Relaxed structures: Sc6IrTe2

In Sc6IrTe2, one Ir atom in 6 was replaced by Co, Sn or Pb. All runs used one cell of 54 atoms, in which the atoms and the lattice relaxed.

Sc6IrTe2 (P31m), relaxed in r2SCAN:
{"group": "P31m", "cell": {"a": 7.747, "c": 3.831}, "sites": [["Ir", "1a", 0, 0, 0.0001], ["Sc", "3c", 0, 0.2407, 0.5], ["Sc", "3c", 0, 0.613, 0.9999], ["Te", "2b", "1/3", "2/3", 0.5001]]}

Sc6IrTe2 (started in P31m), relaxed in PBEsol:
{"group": "P-62m", "cell": {"a": 7.678, "c": 3.763}, "sites": [["Ir", "1a", 0, 0, 0], ["Sc", "3f", 0, 0.6107, 0], ["Sc", "3g", 0, 0.2428, 0.5], ["Te", "2d", "1/3", "2/3", 0.5]]}

Co substituting for Ir in Sc6IrTe2 (P31m), 1 in 6, relaxed in r2SCAN:
{"group": "R3m", "cell": {"a": 13.407, "c": 22.929}, "sites": [["Co", "3a", 0, 0, 0], ["Ir", "3a", 0, 0, 0.1647], ["Ir", "3a", 0, 0, 0.3338], ["Ir", "3a", 0, 0, 0.5002], ["Ir", "3a", 0, 0, 0.6663], ["Ir", "3a", 0, 0, 0.8352], ["Sc", "9b", 0.071, 0.5355, 0.6668], ["Sc", "9b", 0.0739, 0.537, 0.1671], ["Sc", "9b", 0.0756, 0.5378, 0.0002], ["Sc", "9b", 0.0759, 0.538, 0.3331], ["Sc", "9b", 0.0772, 0.5386, 0.5008], ["Sc", "9b", 0.0778, 0.5389, 0.8321], ["Sc", "9b", 0.1583, 0.0791, 0.9209], ["Sc", "9b", 0.1585, 0.0792, 0.079], ["Sc", "9b", 0.1592, 0.0796, 0.2496], ["Sc", "9b", 0.1593, 0.0797, 0.7503], ["Sc", "9b", 0.1608, 0.0804, 0.4172], ["Sc", "9b", 0.1611, 0.0806, 0.5829], ["Te", "18c", 0.0001, 0.3326, 0.75], ["Te", "18c", 0.0007, 0.3338, 0.9167]]}

Co substituting for Ir in Sc6IrTe2 (P31m), 1 in 6, relaxed in PBEsol:
{"group": "R3m", "cell": {"a": 13.29, "c": 22.507}, "sites": [["Co", "3a", 0, 0, 0], ["Ir", "3a", 0, 0, 0.1647], ["Ir", "3a", 0, 0, 0.3337], ["Ir", "3a", 0, 0, 0.5], ["Ir", "3a", 0, 0, 0.6663], ["Ir", "3a", 0, 0, 0.8352], ["Sc", "9b", 0.0699, 0.5349, 0.6667], ["Sc", "9b", 0.0728, 0.5364, 0.167], ["Sc", "9b", 0.0738, 0.5369, 0.0001], ["Sc", "9b", 0.0746, 0.5373, 0.3331], ["Sc", "9b", 0.0751, 0.5376, 0.5007], ["Sc", "9b", 0.0759, 0.538, 0.8323], ["Sc", "9b", 0.1595, 0.0797, 0.9208], ["Sc", "9b", 0.1596, 0.0798, 0.0792], ["Sc", "9b", 0.1609, 0.0805, 0.7504], ["Sc", "9b", 0.1609, 0.0805, 0.2497], ["Sc", "9b", 0.1624, 0.0812, 0.417], ["Sc", "9b", 0.1625, 0.0812, 0.5829], ["Te", "18c", 0.0003, 0.3327, 0.75], ["Te", "18c", 0.0004, 0.3336, 0.9167]]}

Sn substituting for Ir in Sc6IrTe2 (P31m), 1 in 6, relaxed in r2SCAN:
{"group": "R3m", "cell": {"a": 13.417, "c": 23.209}, "sites": [["Ir", "3a", 0, 0, 0.1715], ["Ir", "3a", 0, 0, 0.3323], ["Ir", "3a", 0, 0, 0.5007], ["Ir", "3a", 0, 0, 0.6683], ["Ir", "3a", 0, 0, 0.8272], ["Sc", "9b", 0.0712, 0.5356, 0.8346], ["Sc", "9b", 0.072, 0.536, 0.6663], ["Sc", "9b", 0.0721, 0.5361, 0.4997], ["Sc", "9b", 0.0728, 0.5364, 0.3335], ["Sc", "9b", 0.0755, 0.5378, 0.9999], ["Sc", "9b", 0.0777, 0.5389, 0.1661], ["Sc", "9b", 0.1586, 0.0793, 0.4161], ["Sc", "9b", 0.1595, 0.0797, 0.5842], ["Sc", "9b", 0.1609, 0.0805, 0.9062], ["Sc", "9b", 0.1615, 0.0807, 0.0933], ["Sc", "9b", 0.163, 0.0815, 0.2514], ["Sc", "9b", 0.1649, 0.0824, 0.7485], ["Sn", "3a", 0, 0, 0.9999], ["Te", "18c", 0.0014, 0.3369, 0.7498], ["Te", "18c", 0.0019, 0.3344, 0.5836]]}

Sn substituting for Ir in Sc6IrTe2 (P31m), 1 in 6, relaxed in PBEsol:
{"group": "R3m", "cell": {"a": 13.3, "c": 22.789}, "sites": [["Ir", "3a", 0, 0, 0.172], ["Ir", "3a", 0, 0, 0.3326], ["Ir", "3a", 0, 0, 0.5004], ["Ir", "3a", 0, 0, 0.6679], ["Ir", "3a", 0, 0, 0.827], ["Sc", "9b", 0.07, 0.535, 0.8346], ["Sc", "9b", 0.0709, 0.5355, 0.6664], ["Sc", "9b", 0.0711, 0.5355, 0.4996], ["Sc", "9b", 0.0712, 0.5356, 0.3335], ["Sc", "9b", 0.0736, 0.5368, 0.9999], ["Sc", "9b", 0.0756, 0.5378, 0.166], ["Sc", "9b", 0.1602, 0.0801, 0.4163], ["Sc", "9b", 0.1609, 0.0804, 0.584], ["Sc", "9b", 0.1625, 0.0813, 0.9061], ["Sc", "9b", 0.1629, 0.0814, 0.0935], ["Sc", "9b", 0.1645, 0.0822, 0.2518], ["Sc", "9b", 0.1661, 0.083, 0.7481], ["Sn", "3a", 0, 0, 0], ["Te", "18c", 0.0014, 0.3367, 0.7497], ["Te", "18c", 0.002, 0.3344, 0.5837]]}

Pb substituting for Ir in Sc6IrTe2 (P31m), 1 in 6, relaxed in r2SCAN:
{"group": "R3m", "cell": {"a": 13.427, "c": 23.211}, "sites": [["Ir", "3a", 0, 0, 0.1714], ["Ir", "3a", 0, 0, 0.3322], ["Ir", "3a", 0, 0, 0.5008], ["Ir", "3a", 0, 0, 0.6685], ["Ir", "3a", 0, 0, 0.8272], ["Pb", "3a", 0, 0, 0.9999], ["Sc", "9b", 0.0696, 0.5348, 0.6662], ["Sc", "9b", 0.0707, 0.5353, 0.8345], ["Sc", "9b", 0.0716, 0.5358, 0.4998], ["Sc", "9b", 0.0732, 0.5366, 0.3336], ["Sc", "9b", 0.0759, 0.5379, 0.9999], ["Sc", "9b", 0.0781, 0.539, 0.1661], ["Sc", "9b", 0.1585, 0.0792, 0.416], ["Sc", "9b", 0.1593, 0.0797, 0.5844], ["Sc", "9b", 0.162, 0.081, 0.9055], ["Sc", "9b", 0.1625, 0.0812, 0.0939], ["Sc", "9b", 0.1631, 0.0815, 0.2511], ["Sc", "9b", 0.1651, 0.0825, 0.7487], ["Te", "18c", 0.0012, 0.3369, 0.7498], ["Te", "18c", 0.0018, 0.3342, 0.5836]]}

Pb substituting for Ir in Sc6IrTe2 (P31m), 1 in 6, relaxed in PBEsol:
{"group": "R3m", "cell": {"a": 13.31, "c": 22.797}, "sites": [["Ir", "3a", 0, 0, 0.1718], ["Ir", "3a", 0, 0, 0.3324], ["Ir", "3a", 0, 0, 0.5006], ["Ir", "3a", 0, 0, 0.6681], ["Ir", "3a", 0, 0, 0.827], ["Pb", "3a", 0, 0, 0.9999], ["Sc", "9b", 0.0686, 0.5343, 0.6663], ["Sc", "9b", 0.0695, 0.5347, 0.8345], ["Sc", "9b", 0.0707, 0.5353, 0.4997], ["Sc", "9b", 0.0714, 0.5357, 0.3336], ["Sc", "9b", 0.0739, 0.537, 0.9999], ["Sc", "9b", 0.076, 0.538, 0.166], ["Sc", "9b", 0.16, 0.08, 0.4163], ["Sc", "9b", 0.1608, 0.0804, 0.5841], ["Sc", "9b", 0.1636, 0.0818, 0.9053], ["Sc", "9b", 0.164, 0.082, 0.0943], ["Sc", "9b", 0.1644, 0.0822, 0.2516], ["Sc", "9b", 0.1662, 0.0831, 0.7483], ["Te", "18c", 0.0011, 0.3366, 0.7498], ["Te", "18c", 0.0018, 0.3342, 0.5837]]}
